Relaxed structures from a DFT study of a 5-layer stack of MoS2 in AbA CaC BcB CbC BcB stacking; sites lettered from the bottom, anions in capitals

They can include metastable forms, forms that only their symmetry keeps from distorting, and reference structures, such as a clean host or a free molecule. Many lattices were held, and may come from another functional.

A free-standing sheet (5 Mo and 10 S atoms), relaxed in r2SCAN+rVV10:
15
Lattice="2.7463 -1.5856 0 2.7463 1.5856 0 0 0 43" pbc="T T F"
S 0 0 7.506
Mo 1.831 0 9.065
S 0 0 10.623
S 3.662 0 13.722
Mo 0 0 15.281
S 3.662 0 16.839
S 1.831 0 19.929
Mo 3.662 0 21.487
S 1.831 0 23.046
S 3.662 0 26.157
Mo 1.831 0 27.716
S 3.662 0 29.274
S 1.831 0 32.393
Mo 3.662 0 33.952
S 1.831 0 35.51

A free-standing sheet (5 Mo and 10 S atoms), relaxed in rev-vdW-DF2:
15
Lattice="2.7394 -1.5816 0 2.7394 1.5816 0 0 0 43" pbc="T T F"
S 0 0 7.592
Mo 1.826 0 9.163
S 0 0 10.735
S 3.653 0 13.752
Mo 0 0 15.325
S 3.653 0 16.896
S 1.826 0 19.912
Mo 3.653 0 21.485
S 1.826 0 23.057
S 3.653 0 26.098
Mo 1.826 0 27.671
S 3.653 0 29.244
S 1.826 0 32.285
Mo 3.653 0 33.858
S 1.826 0 35.429

A free-standing sheet (5 Mo and 10 S atoms), relaxed in optB86b-vdW:
15
Lattice="2.7376 -1.5805 0 2.7376 1.5805 0 0 0 43" pbc="T T F"
S 0 0 7.551
Mo 1.825 0 9.123
S 0 0 10.695
S 3.65 0 13.732
Mo 0 0 15.305
S 3.65 0 16.876
S 1.825 0 19.913
Mo 3.65 0 21.485
S 1.825 0 23.058
S 3.65 0 26.118
Mo 1.825 0 27.691
S 3.65 0 29.264
S 1.825 0 32.324
Mo 3.65 0 33.897
S 1.825 0 35.468

A free-standing sheet (5 Mo and 10 S atoms), relaxed in LDA:
15
Lattice="2.7023 -1.5602 0 2.7023 1.5602 0 0 0 43" pbc="T T F"
S 0 0 7.899
Mo 1.802 0 9.456
S 0 0 11.014
S 3.603 0 13.908
Mo 0 0 15.467
S 3.603 0 17.024
S 1.802 0 19.922
Mo 3.603 0 21.48
S 1.802 0 23.039
S 3.603 0 25.968
Mo 1.802 0 27.527
S 3.603 0 29.086
S 1.802 0 32.011
Mo 3.603 0 33.571
S 1.802 0 35.127
